Relaxed structures from a DFT study of these cases:
- MoCl5 adsorbed on a full inhibitor layer of pivalic acid (bound by tBuCOOH + OH* → C5H9O2* + H2O; 2.8 per nm²) on amorphous SiO2 with 4.1 OH per nm²
- the reaction [C5H9O2]* + MoCl5 → Cl* + [C5H9O2]MoCl4 at a full inhibitor layer of pivalic acid (bound by tBuCOOH + OH* → C5H9O2* + H2O; 2.8 per nm²) on amorphous SiO2 with 4.1 OH per nm²
- the reaction O-H* + MoCl5 → O-MoCl4* + HCl at a full inhibitor layer of pivalic acid (bound by tBuCOOH + OH* → C5H9O2* + H2O; 2.8 per nm²) on amorphous SiO2 with 4.1 OH per nm²
- MoCl5 adsorbed on a full inhibitor layer of pivalic acid (bound by tBuCOOH + OH* → C5H9O2* + H2O; 2.8 per nm²), less one molecule per cell, on amorphous SiO2 with 4.1 OH per nm²
- the reaction O-H* + MoCl5 → O-MoCl4* + HCl at a full inhibitor layer of pivalic acid (bound by tBuCOOH + OH* → C5H9O2* + H2O; 2.8 per nm²), less one molecule per cell, on amorphous SiO2 with 4.1 OH per nm²
- the reaction [C5H9O2]* + MoCl5 → Cl* + [C5H9O2]MoCl4 at a full inhibitor layer of pivalic acid (bound by tBuCOOH + OH* → C5H9O2* + H2O; 2.8 per nm²), less one molecule per cell, on amorphous SiO2 with 4.1 OH per nm²

They can include metastable forms and reference structures, such as a clean host or a free molecule. Learned potentials proposed many of the starting structures, and made any amorphous part.

A slab (C15Cl5H36MoO63Si29, net moment 1 μB), relaxed in r2SCAN+rVV10 with the first 34 atoms held:
149
Lattice="12.0481 0 0 -0.1842 12.0409 0 0 0 27.5" pbc="T T F"
H 6.495 8.504 6
H 1.397 2.37 6.221
H 5.891 4.253 6.189
H 11.44 11.547 6.235
O 0.269 11.591 6.618
O 0.771 2.226 6.933
O 8.161 3.645 7.092
H 10.633 4.226 7.212
Si 6.606 3.958 7.436
Si 6.571 8.685 7.449
Si 0.771 0.764 7.654
O 7.192 10.182 7.743
H 2.94 4.14 7.884
Si 9.444 3.98 8.027
O 5.941 2.668 8.148
O 7.549 7.546 8.092
O 5.076 8.57 8.086
O 2.237 0.405 8.21
O 6.488 5.182 8.481
O 9.145 0.083 8.704
O 11.695 0.874 8.784
O 9.067 5.368 8.81
O 3.884 10.753 8.875
O 9.703 2.679 8.951
Si 7.654 6.183 8.968
Si 7.948 10.878 9
Si 3.326 0.06 9.347
Si 10.2 1.178 9.301
Si 4.285 9.267 9.312
O 8.806 9.659 9.647
O 2.968 8.441 9.835
O 6.863 11.426 10.101
O 5.329 9.28 10.562
O 2.308 11.819 10.685
Si 3.015 4.301 9.334
O 3.012 5.896 9.475
O 4.47 1.164 9.659
Si 5.364 2.512 9.67
O 4.385 3.747 9.989
O 1.804 3.608 10.163
O 7.313 6.451 10.522
Si 2.844 7.027 10.587
O 6.519 2.602 10.826
O 10.34 1.105 10.901
Si 9.201 9.471 11.209
O 1.406 6.794 11.303
O 10.688 10.01 11.447
O 11.723 3.293 11.555
O 4.129 7.039 11.591
Si 1.293 3.333 11.679
O 9.026 7.956 11.722
Si 7.104 11.47 11.713
O 9.025 3.166 11.789
Si 10.45 2.372 11.914
Si 4.982 8.398 11.92
Si 7.6 2.413 12.023
Si 7.685 7.078 11.956
Si 1.999 0.304 12.126
O 7.959 0.842 12.088
O 8.173 10.343 12.081
O 1.955 1.938 12.222
O 0.31 11.84 12.332
O 6.414 7.936 12.519
O 1.69 4.587 12.663
Si 11.434 10.596 12.749
O 5.852 11.308 12.729
Si 1.159 6.135 12.775
O 4.007 9.254 12.884
O 8.025 5.931 13.034
O 2.747 11.629 13.242
O 0.301 9.371 13.253
O 10.749 1.796 13.382
O 11.704 6.15 13.388
O 7.105 2.733 13.545
O 1.933 7.201 13.746
O 10.36 11.208 13.822
Si 3.367 10.302 13.946
H 4.609 6.707 14.329
Si 1.142 8.514 14.341
Si 10.348 0.659 14.434
Si 5.971 11.248 14.38
Si 8.613 5.717 14.515
O 9.228 4.244 14.654
H 5.085 5.041 14.699
O 7.134 10.209 14.727
Si 7.452 1.835 14.866
O 9.714 6.825 14.925
O 2.274 9.534 14.875
O 4.537 10.762 14.94
O 6.327 0.693 14.976
O 8.869 1.04 14.958
Si 11.32 6.548 14.957
C 4.57 5.921 15.083
H 3.52 5.673 15.24
H 2.413 1.561 15.406
O 0.049 7.929 15.374
O 7.283 5.827 15.517
H 7.748 10.258 15.474
H 9.383 3.978 15.592
O 11.436 0.651 15.69
H 1.697 11.982 15.901
O 11.389 2.843 16.037
H 11.647 4.515 16.012
O 11.838 5.472 16.018
O 7.263 2.732 16.218
C 2.177 0.925 16.264
C 11.911 1.772 16.259
C 6.633 6.69 16.252
H 4.554 8.479 16.284
C 5.16 6.393 16.416
O 7.207 7.642 16.788
Cl 9.464 9.865 16.79
H 3.086 0.811 16.858
H 1.806 3.576 16.932
C 4.419 7.618 16.939
H 5.553 4.343 17.041
H 3.353 7.388 16.989
C 1.072 1.54 17.138
O 8.994 3.698 17.243
C 8.016 2.989 17.313
C 5.073 5.239 17.435
H 4.017 5.019 17.606
H 6.008 1.083 17.704
C 1.531 2.874 17.721
H 0.134 11.656 17.846
H 8.524 0.447 17.879
H 4.757 7.892 17.938
Cl 6.511 10.2 18.146
Cl 9.694 6.937 18.237
C 0.689 0.556 18.254
H 0.746 3.338 18.321
H 5.429 2.582 18.445
H 2.402 2.708 18.358
H 5.526 5.514 18.388
Mo 8.209 8.652 18.376
C 6.154 1.771 18.537
C 7.583 2.304 18.592
C 8.574 1.128 18.731
H 9.596 1.499 18.824
H 1.572 0.346 18.859
H 11.973 0.978 18.909
H 5.944 1.231 19.462
H 8.325 0.556 19.626
H 7.087 4.123 19.684
C 7.765 3.271 19.764
H 8.785 3.652 19.803
Cl 6.898 7.459 19.877
Cl 9.255 9.743 20.053
H 7.548 2.75 20.697

A slab (C15H36O63Si29), relaxed in r2SCAN+rVV10 with the first 34 atoms held:
143
Lattice="12.0481 0 0 -0.1842 12.0409 0 0 0 27.5" pbc="T T F"
H 6.495 8.504 6
H 1.397 2.37 6.221
H 5.891 4.253 6.189
H 11.44 11.547 6.235
O 0.269 11.591 6.618
O 0.771 2.226 6.933
O 8.161 3.645 7.092
H 10.633 4.226 7.212
Si 6.606 3.958 7.436
Si 6.571 8.685 7.449
Si 0.771 0.764 7.654
O 7.192 10.182 7.743
H 2.94 4.14 7.884
Si 9.444 3.98 8.027
O 5.941 2.668 8.148
O 7.549 7.546 8.092
O 5.076 8.57 8.086
O 2.237 0.405 8.21
O 6.488 5.182 8.481
O 9.145 0.083 8.704
O 11.695 0.874 8.784
O 9.067 5.368 8.81
O 3.884 10.753 8.875
O 9.703 2.679 8.951
Si 7.654 6.183 8.968
Si 7.948 10.878 9
Si 3.326 0.06 9.347
Si 10.2 1.178 9.301
Si 4.285 9.267 9.312
O 8.806 9.659 9.647
O 2.968 8.441 9.835
O 6.863 11.426 10.101
O 5.329 9.28 10.562
O 2.308 11.819 10.685
Si 3.007 4.302 9.335
O 2.994 5.896 9.483
O 4.469 1.165 9.66
Si 5.36 2.518 9.666
O 4.382 3.752 9.985
O 1.804 3.599 10.166
O 7.318 6.459 10.518
Si 2.843 7.029 10.596
O 6.52 2.613 10.814
O 10.336 1.098 10.897
Si 9.195 9.481 11.214
O 1.412 6.803 11.328
O 10.671 10.039 11.472
O 11.728 3.282 11.555
O 4.137 7.037 11.589
Si 1.298 3.328 11.685
O 9.02 7.973 11.734
Si 7.095 11.495 11.704
O 9.029 3.177 11.77
Si 10.446 2.372 11.902
Si 4.987 8.393 11.922
Si 7.6 2.437 12.01
Si 7.691 7.065 11.962
Si 2.012 0.302 12.134
O 7.955 0.86 12.072
O 8.159 10.353 12.108
O 1.968 1.934 12.225
O 0.32 11.842 12.355
O 6.427 7.946 12.517
O 1.693 4.583 12.663
O 5.842 11.329 12.71
Si 1.166 6.129 12.796
Si 11.445 10.6 12.771
O 4.013 9.257 12.882
O 8.06 5.916 13.014
O 0.315 9.363 13.243
O 2.761 11.627 13.253
O 10.718 1.776 13.36
O 11.711 6.139 13.413
O 7.1 2.761 13.525
O 1.942 7.189 13.775
O 10.381 11.2 13.871
Si 3.376 10.291 13.956
H 7.839 10.106 14.181
Si 1.146 8.507 14.347
Si 10.321 0.673 14.439
Si 5.954 11.29 14.362
Si 8.535 5.79 14.559
Si 7.424 1.854 14.842
O 9.105 4.304 14.762
O 7.17 10.341 14.834
O 6.255 0.748 14.932
O 8.813 1.007 14.894
O 9.694 6.873 14.918
O 2.274 9.534 14.881
O 4.559 10.74 14.948
Si 11.29 6.566 14.965
H 5.12 7.647 15.086
O 7.168 6.241 15.371
O 0.031 7.95 15.37
H 4.291 6.154 15.544
O 11.857 2.912 15.595
O 11.34 0.747 15.744
H 9.356 3.977 15.654
H 2.555 1.105 15.81
H 11.784 4.539 15.899
C 4.658 7.113 15.916
C -0.025 1.845 16.137
O 11.735 5.499 16.065
O 7.275 2.706 16.229
H 3.801 7.692 16.264
H 1.449 11.729 16.352
C 2.054 0.644 16.665
C 6.851 6.107 16.674
H 6.746 8.781 16.658
H 2.095 3.396 16.873
O 9.307 3.033 17.112
C 5.642 6.937 17.072
C 0.969 1.571 17.243
C 8.143 2.74 17.27
H 2.807 0.451 17.431
O 7.509 5.433 17.43
C 6.217 8.307 17.483
C 1.586 2.892 17.696
H 7.369 0.249 17.779
H 5.393 8.96 17.781
H 5.519 1.983 17.864
H 4.469 5.35 17.986
H 0.827 3.571 18.085
H 11.695 11.966 18.11
C 4.947 6.291 18.269
H 6.9 8.196 18.327
C 0.258 0.881 18.413
H 2.314 2.697 18.485
H 8.922 0.573 18.572
C 7.849 0.765 18.614
C 7.554 2.28 18.584
H 5.819 3.575 18.577
H 4.171 6.964 18.639
C 6.046 2.513 18.657
H 11.507 1.512 18.808
H 5.652 6.094 19.076
H 0.981 0.702 19.211
H 7.456 0.348 19.543
H 5.675 2.151 19.619
H 9.346 2.82 19.685
C 8.27 2.983 19.735
H 8.086 4.057 19.697
H 7.901 2.594 20.685

A slab (C15Cl5H36MoO63Si29, net moment 1 μB), relaxed in r2SCAN+rVV10 with the first 34 atoms held:
149
Lattice="12.0481 0 0 -0.1842 12.0409 0 0 0 27.5" pbc="T T F"
H 6.495 8.504 6
H 1.397 2.37 6.221
H 5.891 4.253 6.189
H 11.44 11.547 6.235
O 0.269 11.591 6.618
O 0.771 2.226 6.933
O 8.161 3.645 7.092
H 10.633 4.226 7.212
Si 6.606 3.958 7.436
Si 6.571 8.685 7.449
Si 0.771 0.764 7.654
O 7.192 10.182 7.743
H 2.94 4.14 7.884
Si 9.444 3.98 8.027
O 5.941 2.668 8.148
O 7.549 7.546 8.092
O 5.076 8.57 8.086
O 2.237 0.405 8.21
O 6.488 5.182 8.481
O 9.145 0.083 8.704
O 11.695 0.874 8.784
O 9.067 5.368 8.81
O 3.884 10.753 8.875
O 9.703 2.679 8.951
Si 7.654 6.183 8.968
Si 7.948 10.878 9
Si 3.326 0.06 9.347
Si 10.2 1.178 9.301
Si 4.285 9.267 9.312
O 8.806 9.659 9.647
O 2.968 8.441 9.835
O 6.863 11.426 10.101
O 5.329 9.28 10.562
O 2.308 11.819 10.685
Si 3.027 4.31 9.33
O 3.058 5.906 9.443
O 4.475 1.162 9.659
Si 5.368 2.512 9.664
O 4.382 3.739 9.993
O 1.808 3.658 10.185
O 7.308 6.457 10.518
Si 2.872 7.018 10.57
O 6.555 2.636 10.771
O 10.333 1.095 10.907
Si 9.188 9.475 11.218
O 1.428 6.733 11.268
O 10.673 10.001 11.481
O 11.733 3.258 11.558
O 4.139 7.036 11.59
Si 1.296 3.307 11.678
O 8.999 7.966 11.746
Si 7.088 11.502 11.701
O 9.055 3.166 11.82
Si 10.461 2.341 11.948
Si 4.977 8.405 11.926
Si 7.598 2.456 12
Si 7.661 7.069 11.962
Si 2.001 0.286 12.138
O 7.931 0.876 12.058
O 8.154 10.36 12.101
O 1.981 1.93 12.217
O 0.296 11.853 12.297
O 6.415 7.963 12.521
O 1.651 4.551 12.721
Si 1.151 6.123 12.744
O 5.824 11.327 12.687
Si 11.428 10.628 12.769
O 3.998 9.261 12.872
O 7.971 5.907 13.03
O 11.667 6.147 13.308
O 0.312 9.404 13.271
O 2.732 11.597 13.253
O 10.786 1.803 13.435
O 7.028 2.835 13.469
O 1.901 7.174 13.73
O 10.309 11.235 13.803
Si 3.37 10.284 13.97
H 7.84 10.195 14.14
Si 1.156 8.514 14.332
Si 5.934 11.332 14.342
Si 10.229 0.678 14.453
H 1.508 3.74 14.569
Si 8.428 5.84 14.576
O 8.713 1.112 14.744
Si 7.322 1.929 14.799
Si 11.211 6.617 14.811
O 9.638 6.916 14.829
O 7.189 10.433 14.81
O 6.165 0.807 14.86
O 8.978 4.354 14.871
O 2.329 9.448 14.892
O 4.56 10.747 14.938
O 0.007 7.912 15.316
O 7.141 6.389 15.446
H 5.477 8.279 15.519
O 0.616 11.637 15.51
Cl 1.394 3.031 15.652
H 9.204 4.163 15.799
O 10.921 0.643 15.936
O 11.569 5.413 15.863
O 7.094 2.822 16.149
H 4.552 6.913 16.16
C 11.75 11.839 16.272
C 5.103 7.816 16.431
H 4.402 3.101 16.573
H 7.56 9.131 16.748
H 10.511 9.494 16.655
C 7.233 6.518 16.8
H 4.406 8.509 16.905
H 5.403 4.491 16.994
H 9.429 10.788 17.226
C 6.904 2.147 17.338
Cl 2.021 6.189 17.294
H 0.964 9.604 17.268
C 4.868 3.635 17.404
O 8.097 5.936 17.413
C 6.245 7.502 17.394
C 10.339 10.228 17.445
Mo 0.127 4.85 17.502
O 7.586 1.203 17.629
Cl 10.333 3.411 17.65
C 11.544 11.174 17.617
C 7.086 8.768 17.659
H 4.523 0.963 17.94
H 6.431 9.559 18.03
C 0.748 10.387 17.993
H 4.071 4.003 18.053
H 1.621 11.039 18.054
C 5.791 2.714 18.198
H 7.853 8.563 18.407
H 10.19 9.685 18.381
H 10.47 0.7 18.455
H 5.04 6.131 18.586
C 11.39 0.169 18.692
C 4.991 1.528 18.75
C 5.708 6.98 18.728
H 0.145 0.898 18.814
Cl 1.296 3.436 18.861
Cl 11.243 6.291 18.926
H 7.094 4.285 18.98
H 0.598 9.916 18.966
H 5.14 7.777 19.212
H 5.633 0.853 19.314
H 4.203 1.901 19.407
C 6.473 3.469 19.351
H 6.522 6.682 19.388
H 11.072 11.692 19.644
H 7.1 2.789 19.929
H 5.707 3.885 20.008

A slab (C15Cl4H35MoO63Si29, net moment 1 μB), relaxed in r2SCAN+rVV10 with the first 34 atoms held:
147
Lattice="12.0481 0 0 -0.1842 12.0409 0 0 0 27.5" pbc="T T F"
H 6.495 8.504 6
H 1.397 2.37 6.221
H 5.891 4.253 6.189
H 11.44 11.547 6.235
O 0.269 11.591 6.618
O 0.771 2.226 6.933
O 8.161 3.645 7.092
H 10.633 4.226 7.212
Si 6.606 3.958 7.436
Si 6.571 8.685 7.449
Si 0.771 0.764 7.654
O 7.192 10.182 7.743
H 2.94 4.14 7.884
Si 9.444 3.98 8.027
O 5.941 2.668 8.148
O 7.549 7.546 8.092
O 5.076 8.57 8.086
O 2.237 0.405 8.21
O 6.488 5.182 8.481
O 9.145 0.083 8.704
O 11.695 0.874 8.784
O 9.067 5.368 8.81
O 3.884 10.753 8.875
O 9.703 2.679 8.951
Si 7.654 6.183 8.968
Si 7.948 10.878 9
Si 3.326 0.06 9.347
Si 10.2 1.178 9.301
Si 4.285 9.267 9.312
O 8.806 9.659 9.647
O 2.968 8.441 9.835
O 6.863 11.426 10.101
O 5.329 9.28 10.562
O 2.308 11.819 10.685
Si 3.008 4.293 9.332
O 3.015 5.891 9.458
O 4.475 1.161 9.659
Si 5.362 2.515 9.662
O 4.377 3.742 9.99
O 1.797 3.602 10.163
O 7.317 6.448 10.525
Si 2.857 7.02 10.569
O 6.55 2.637 10.772
O 10.327 1.094 10.908
Si 9.193 9.477 11.217
O 1.412 6.789 11.275
O 10.676 10.005 11.486
O 11.733 3.251 11.574
O 4.139 7.026 11.575
Si 1.302 3.302 11.681
O 9.001 7.969 11.746
Si 7.086 11.493 11.7
O 9.047 3.164 11.829
Si 4.969 8.397 11.917
Si 10.458 2.339 11.952
Si 7.591 2.451 12
Si 7.661 7.077 11.964
Si 2.005 0.284 12.142
O 7.917 0.87 12.067
O 8.16 10.36 12.101
O 1.979 1.92 12.22
O 0.305 11.834 12.321
O 6.408 7.965 12.517
O 1.681 4.574 12.652
Si 1.165 6.118 12.732
O 5.825 11.295 12.687
Si 11.419 10.622 12.787
O 3.98 9.244 12.862
O 7.97 5.945 13.068
O 11.677 6.148 13.3
O 0.267 9.379 13.31
O 2.746 11.593 13.253
O 10.755 1.8 13.443
O 7.016 2.822 13.472
O 1.912 7.166 13.732
O 10.296 11.234 13.814
Si 3.365 10.27 13.963
H 7.869 10.195 14.164
Si 1.156 8.496 14.336
Si 5.934 11.289 14.338
Si 10.207 0.676 14.463
Si 8.388 5.917 14.625
O 8.684 1.095 14.764
Si 7.286 1.899 14.792
Si 11.234 6.6 14.804
O 9.668 6.912 14.843
O 7.193 10.404 14.819
O 6.142 0.768 14.856
O 2.316 9.45 14.889
O 4.566 10.695 14.938
O 8.825 4.433 15.074
O 0.054 7.857 15.356
O 7.144 6.564 15.487
H 5.188 8.081 15.533
O 0.593 11.671 15.529
O 11.619 5.328 15.796
O 10.885 0.658 15.951
H 8.506 4.216 15.966
O 7.035 2.784 16.14
H 4.344 3.046 16.097
H 4.237 6.779 16.27
C 11.729 11.872 16.292
C 4.828 7.675 16.477
H 7.254 9.01 16.721
H 10.486 9.531 16.658
C 6.939 6.36 16.819
H 5.173 4.409 16.859
H 4.173 8.417 16.938
Cl 0.972 2.937 16.961
H 4.398 0.756 17.131
C 4.607 3.5 17.055
H 9.405 10.822 17.24
C 6.737 2.151 17.34
H 0.94 9.637 17.272
O 7.519 5.483 17.415
C 5.989 7.368 17.428
Mo 11.792 4.819 17.517
C 10.315 10.259 17.455
H 3.678 3.769 17.559
C 11.522 11.203 17.635
C 6.841 8.634 17.655
O 7.511 1.379 17.828
C 5.392 2.53 17.933
C 0.724 10.412 18.006
C 4.596 1.224 18.098
H 6.207 9.414 18.083
H 1.596 11.065 18.072
Cl 10.627 6.681 18.273
Cl 10.193 3.52 18.4
H 7.655 8.43 18.354
H 10.166 9.706 18.384
H 10.462 0.735 18.472
H 3.637 1.454 18.568
H 4.837 5.973 18.637
C 11.368 0.185 18.722
H 5.138 0.518 18.726
Cl 1.5 5.517 18.759
C 5.465 6.855 18.767
H 0.134 0.896 18.871
H 0.573 9.931 18.975
H 6.284 4.041 19.227
H 4.862 7.636 19.234
C 5.674 3.141 19.315
H 6.284 6.598 19.439
H 11.016 11.694 19.66
H 4.726 3.405 19.79
H 6.196 2.424 19.948

A slab (C15H36O63Si29), relaxed in r2SCAN+rVV10 with the first 34 atoms held:
143
Lattice="12.0481 0 0 -0.1842 12.0409 0 0 0 27.5" pbc="T T F"
H 6.495 8.504 6
H 1.397 2.37 6.221
H 5.891 4.253 6.189
H 11.44 11.547 6.235
O 0.269 11.591 6.618
O 0.771 2.226 6.933
O 8.161 3.645 7.092
H 10.633 4.226 7.212
Si 6.606 3.958 7.436
Si 6.571 8.685 7.449
Si 0.771 0.764 7.654
O 7.192 10.182 7.743
H 2.94 4.14 7.884
Si 9.444 3.98 8.027
O 5.941 2.668 8.148
O 7.549 7.546 8.092
O 5.076 8.57 8.086
O 2.237 0.405 8.21
O 6.488 5.182 8.481
O 9.145 0.083 8.704
O 11.695 0.874 8.784
O 9.067 5.368 8.81
O 3.884 10.753 8.875
O 9.703 2.679 8.951
Si 7.654 6.183 8.968
Si 7.948 10.878 9
Si 3.326 0.06 9.347
Si 10.2 1.178 9.301
Si 4.285 9.267 9.312
O 8.806 9.659 9.647
O 2.968 8.441 9.835
O 6.863 11.426 10.101
O 5.329 9.28 10.562
O 2.308 11.819 10.685
Si 3.012 4.303 9.335
O 3.001 5.897 9.483
O 4.469 1.165 9.66
Si 5.362 2.516 9.669
O 4.386 3.751 9.985
O 1.808 3.603 10.167
O 7.318 6.456 10.52
Si 2.844 7.029 10.595
O 6.518 2.605 10.822
O 10.335 1.099 10.896
Si 9.195 9.476 11.212
O 1.41 6.801 11.322
O 11.725 3.287 11.548
O 10.672 10.034 11.461
O 4.135 7.038 11.592
Si 1.294 3.332 11.683
O 9.021 7.97 11.734
Si 7.098 11.492 11.704
O 9.026 3.176 11.771
Si 10.445 2.375 11.897
Si 4.986 8.395 11.922
Si 7.6 2.431 12.019
Si 7.69 7.063 11.964
Si 2.006 0.304 12.13
O 7.96 0.854 12.081
O 8.157 10.346 12.106
O 1.96 1.938 12.228
O 0.314 11.846 12.349
O 6.426 7.947 12.517
O 1.683 4.586 12.668
O 5.844 11.326 12.71
Si 1.159 6.135 12.793
Si 11.437 10.604 12.762
O 4.01 9.263 12.877
O 8.057 5.918 13.022
O 0.308 9.373 13.243
O 2.754 11.634 13.254
O 10.723 1.785 13.357
O 11.704 6.152 13.406
O 7.109 2.755 13.536
O 1.936 7.199 13.767
O 10.357 11.202 13.846
Si 3.374 10.297 13.953
H 7.828 10.075 14.183
Si 1.142 8.516 14.344
Si 10.328 0.673 14.431
Si 5.959 11.286 14.361
Si 8.526 5.801 14.571
O 9.077 4.312 14.795
O 7.168 10.33 14.837
O 6.275 0.739 14.936
O 8.839 1.03 14.93
Si 7.435 1.856 14.861
O 9.694 6.877 14.923
O 2.272 9.542 14.878
O 4.557 10.747 14.944
Si 11.291 6.574 14.963
H 5.102 7.645 15.028
H 2.554 1.48 15.184
H 4.301 6.119 15.424
O 7.16 6.269 15.375
O 0.03 7.958 15.369
O 11.427 0.709 15.679
O 11.648 2.919 15.69
H 2.287 3.145 15.731
H 9.319 3.989 15.693
C 4.622 7.082 15.828
H 11.707 4.541 15.927
C 0 1.841 16.063
C 2.423 2.115 16.063
O 11.765 5.509 16.053
H 3.733 7.629 16.146
O 7.248 2.7 16.247
H 1.375 11.58 16.504
H 3.338 2.054 16.657
C 6.802 6.119 16.666
H 6.633 8.786 16.684
C 1.233 1.652 16.924
C 5.556 6.913 17.024
O 9.246 3.108 17.174
C 8.097 2.765 17.307
C 1.433 0.204 17.359
O 7.448 5.459 17.443
C 6.071 8.293 17.478
H 5.215 8.924 17.729
H 7.379 0.247 17.807
H 0.965 3.614 17.838
H 5.491 1.912 17.875
H 4.403 5.272 17.857
H 0.405 11.883 17.948
H 2.334 0.138 17.973
C 1.09 2.575 18.142
C 4.825 6.228 18.175
H 6.708 8.196 18.36
H 4.002 6.862 18.51
H 8.914 0.612 18.621
C 7.835 0.776 18.647
C 7.503 2.283 18.611
H 5.731 3.529 18.556
C 5.989 2.476 18.663
H 0.23 2.292 18.753
H 1.99 2.494 18.755
H 5.494 6.049 19.017
H 7.44 0.349 19.571
H 5.619 2.126 19.629
H 9.266 2.868 19.739
H 7.977 4.075 19.726
C 8.185 3.005 19.771
H 7.809 2.61 20.716

A slab (C15Cl5H36MoO63Si29, net moment 1 μB), relaxed in r2SCAN+rVV10 with the first 34 atoms held:
149
Lattice="12.0481 0 0 -0.1842 12.0409 0 0 0 27.5" pbc="T T F"
H 6.495 8.504 6
H 1.397 2.37 6.221
H 5.891 4.253 6.189
H 11.44 11.547 6.235
O 0.269 11.591 6.618
O 0.771 2.226 6.933
O 8.161 3.645 7.092
H 10.633 4.226 7.212
Si 6.606 3.958 7.436
Si 6.571 8.685 7.449
Si 0.771 0.764 7.654
O 7.192 10.182 7.743
H 2.94 4.14 7.884
Si 9.444 3.98 8.027
O 5.941 2.668 8.148
O 7.549 7.546 8.092
O 5.076 8.57 8.086
O 2.237 0.405 8.21
O 6.488 5.182 8.481
O 9.145 0.083 8.704
O 11.695 0.874 8.784
O 9.067 5.368 8.81
O 3.884 10.753 8.875
O 9.703 2.679 8.951
Si 7.654 6.183 8.968
Si 7.948 10.878 9
Si 3.326 0.06 9.347
Si 10.2 1.178 9.301
Si 4.285 9.267 9.312
O 8.806 9.659 9.647
O 2.968 8.441 9.835
O 6.863 11.426 10.101
O 5.329 9.28 10.562
O 2.308 11.819 10.685
Si 3.009 4.304 9.332
O 3.001 5.898 9.475
O 4.467 1.166 9.658
Si 5.357 2.517 9.664
O 4.381 3.752 9.985
O 1.803 3.604 10.161
O 7.313 6.469 10.513
Si 2.847 7.027 10.591
O 6.52 2.611 10.802
O 10.338 1.104 10.902
Si 9.197 9.486 11.214
O 1.412 6.797 11.315
O 11.726 3.29 11.544
O 10.669 10.051 11.478
O 4.14 7.033 11.585
Si 1.296 3.329 11.677
O 9.025 7.979 11.731
Si 7.092 11.49 11.704
O 9.02 3.175 11.761
Si 10.443 2.384 11.902
Si 4.989 8.39 11.923
Si 7.592 2.435 12.004
Si 7.698 7.067 11.955
Si 2.01 0.301 12.133
O 7.945 0.858 12.072
O 8.16 10.353 12.11
O 1.964 1.935 12.219
O 0.318 11.847 12.356
O 6.429 7.939 12.52
O 1.686 4.581 12.663
O 5.839 11.301 12.705
Si 1.161 6.129 12.783
Si 11.43 10.619 12.783
O 4.006 9.245 12.883
O 8.098 5.907 12.979
O 0.271 9.373 13.286
O 2.752 11.618 13.254
O 10.728 1.834 13.384
O 11.7 6.143 13.389
O 7.069 2.768 13.507
O 1.93 7.194 13.76
O 10.365 11.244 13.867
Si 3.364 10.28 13.957
H 7.824 10.087 14.207
Si 10.292 0.71 14.44
Si 1.13 8.501 14.354
Si 5.942 11.273 14.357
Si 8.545 5.714 14.522
O 9.144 4.222 14.625
Si 7.375 1.863 14.837
H 4.684 5.676 14.777
O 6.225 0.742 14.892
O 8.778 1.038 14.864
O 2.262 9.524 14.883
O 7.15 10.326 14.853
O 4.547 10.727 14.946
Si 11.299 6.521 14.957
O 9.695 6.777 14.963
O 7.125 6.014 15.29
H 2.036 1.449 15.421
H 9.606 3.861 15.396
O 0.034 7.9 15.379
H 5.306 7.997 15.604
O 11.357 0.81 15.707
H 1.838 3.184 15.758
C 4.497 5.348 15.8
H 4.735 4.285 15.871
O 11.835 5.434 16.003
H 3.432 5.474 16.01
H 11.485 4.535 16.135
C 1.974 2.2 16.212
O 10.902 2.913 16.288
H 9.356 10.252 16.325
C 11.612 1.925 16.394
Cl 7.173 2.917 16.545
C 6.798 6.011 16.606
C 4.979 7.665 16.592
H 3.899 7.814 16.665
H 2.921 2.2 16.757
C 5.298 6.176 16.813
H 0.977 11.765 17.035
H 10.215 8.913 17.09
C 0.838 1.876 17.208
C 9.941 9.963 17.199
H 10.853 10.56 17.218
H 5.461 8.291 17.343
O 7.631 5.922 17.47
H 7.273 9.54 17.516
C 1.065 0.487 17.808
H 0.711 3.941 17.904
O 9.389 0.492 18.023
Cl 5.428 11.956 17.979
C 4.945 5.763 18.24
C 0.792 2.933 18.31
H 8.149 8.226 18.305
H 1.989 0.505 18.39
H 5.16 4.705 18.407
H 3.88 5.926 18.414
C 7.86 9.275 18.396
H 0.244 0.21 18.471
C 9.122 10.14 18.473
C 8.742 11.6 18.632
H 1.712 2.874 18.893
H 11.994 2.762 18.978
H 5.513 6.34 18.969
H 7.239 9.385 19.287
H 10.258 8.706 19.606
O 7.842 11.81 19.63
C 9.952 9.749 19.707
Mo 6.437 0.839 19.849
H 10.853 10.361 19.789
Cl 7.639 2.7 19.933
Cl 4.45 2.012 20.111
H 9.372 9.854 20.624
Cl 5.88 11.768 21.753
